Relaxed structures: I41/amd TiO2(112) on P4/nmm BiOCl(001)

1 cell of TiO2(112) on 2 of BiOCl(001), with [11-1] along [110]; the film is strained by +2.8% and +0.8% in the plane and −2.2% along its normal. The learned potential PET-MAD placed the film on the substrate, for up to three pairs of terminations. DFT then relaxed up to 6 Å on each side of the interface, with the rest of the substrate held and the rest of the film rigid, and the same atoms of each slab alone.

The interface (12 Bi, 12 Cl, 44 O and 16 Ti atoms), relaxed in r2SCAN+rVV10:
84
Lattice="3.8929 3.8929 0 -3.8929 3.8929 0 0 0 53.76" pbc="T T F"
Cl -1.947 3.897 7.385
Cl 1.946 3.897 7.385
Bi -0.005 1.946 8.761
Bi -0.005 5.839 8.761
O -0.001 0.004 10.015
O -1.948 1.949 10.013
O 1.945 1.949 10.013
O -0.001 3.897 10.015
Bi -1.948 3.898 11.263
Bi 1.944 3.897 11.263
Cl 0 1.946 12.603
Cl 0 5.839 12.603
Cl -1.946 3.893 14.778
Cl 1.946 3.893 14.778
Bi 0 1.946 16.108
Bi 0 5.839 16.108
O 0 0 17.366
O -1.946 1.947 17.366
O 1.946 1.946 17.366
O 0 3.893 17.366
Bi -1.946 3.893 18.624
Bi 1.946 3.893 18.624
Cl 0 1.946 19.954
Cl 0 5.839 19.954
Cl -1.946 3.893 22.129
Cl 1.946 3.893 22.129
Bi -0.004 1.945 23.46
Bi -0.005 5.838 23.459
O -1.944 1.946 24.721
O 1.942 1.946 24.702
O -0.001 3.898 24.721
O 3.89 3.89 24.702
Bi -1.962 3.892 25.967
Bi 1.943 3.88 25.967
Cl -0.202 2.149 27.32
Cl 0.198 5.641 27.319
O 2.245 3.305 28.703
O -2.538 4.193 28.701
Ti 1.29 2.015 29.585
Ti 0.068 7.131 29.586
O -0.178 0.827 30.565
O -1.118 5.659 30.56
O 0.281 3.239 30.792
O 1.293 6.122 30.793
Ti -0.945 2.092 31.808
Ti 0.142 4.895 31.808
O -1.183 3.724 32.745
O 1.776 4.654 32.743
O -0.633 6.121 33.148
O 0.279 1.32 33.156
Ti 2.991 3.928 34.08
Ti -1.913 4.943 34.084
O 1.735 2.725 35.032
O -3.109 3.666 35.021
O -0.712 4.186 35.42
O 2.23 5.131 35.412
Ti -1.912 2.917 36.362
Ti 0.97 3.932 36.367
O -0.227 2.656 37.303
O 0.724 5.607 37.315
O 2.171 3.176 37.702
O -2.673 4.12 37.694
Ti 0.97 1.907 38.645
Ti -0.041 6.814 38.649
O -0.286 0.704 39.597
O -1.238 5.538 39.585
O 0.209 3.109 39.976
O 1.16 6.058 39.984
Ti -1.052 1.91 40.931
Ti -0.041 4.789 40.927
O -1.309 3.618 41.861
O 1.672 4.526 41.854
O -0.758 6.016 42.249
O 0.177 1.192 42.251
Ti 2.928 3.741 43.19
Ti -2.099 4.876 43.194
O 1.647 2.646 44.198
O -3.196 3.594 44.199
O -0.808 4.187 44.446
O 2.237 5.035 44.439
Ti -1.903 2.608 45.408
Ti 0.662 3.937 45.41
O -0.302 2.75 46.388
O 0.808 5.534 46.391

The strained slab of I41/amd TiO2(112) alone (32 O and 16 Ti atoms), relaxed in r2SCAN+rVV10:
48
Lattice="3.8929 3.8929 0 -3.8929 3.8929 0 0 0 32" pbc="T T F"
O 2.288 3.106 7.109
O -2.746 4.244 7.105
Ti 1.294 1.945 8.08
Ti -0.008 7.14 8.081
O -0.264 0.796 9.081
O -1.153 5.577 9.074
O 0.288 3.217 9.282
O 1.266 6.133 9.283
Ti -0.957 2.105 10.308
Ti 0.151 4.888 10.307
O 1.772 4.665 11.25
O -1.177 3.725 11.252
O 0.283 1.328 11.649
O -0.63 6.129 11.641
Ti 3 3.94 12.577
Ti -1.904 4.955 12.581
O 1.744 2.737 13.529
O -3.1 3.679 13.518
O -0.703 4.199 13.916
O 2.239 5.143 13.909
Ti -1.904 2.929 14.859
Ti 0.978 3.944 14.863
O -0.218 2.668 15.8
O 0.733 5.62 15.811
O 2.179 3.188 16.198
O -2.665 4.132 16.191
Ti 0.979 1.919 17.141
Ti -0.033 6.826 17.145
O -0.278 0.716 18.093
O -1.229 5.55 18.082
O 0.217 3.121 18.473
O 1.168 6.07 18.48
Ti -1.043 1.923 19.427
Ti -0.032 4.801 19.423
O -1.301 3.63 20.358
O 1.681 4.538 20.351
O 0.186 1.204 20.747
O -0.749 6.029 20.745
Ti 2.936 3.753 21.687
Ti -2.091 4.888 21.69
O 1.655 2.658 22.694
O -3.188 3.607 22.695
O -0.799 4.199 22.942
O 2.245 5.048 22.936
Ti -1.894 2.62 23.904
Ti 0.671 3.949 23.906
O -0.294 2.762 24.884
O 0.817 5.547 24.888
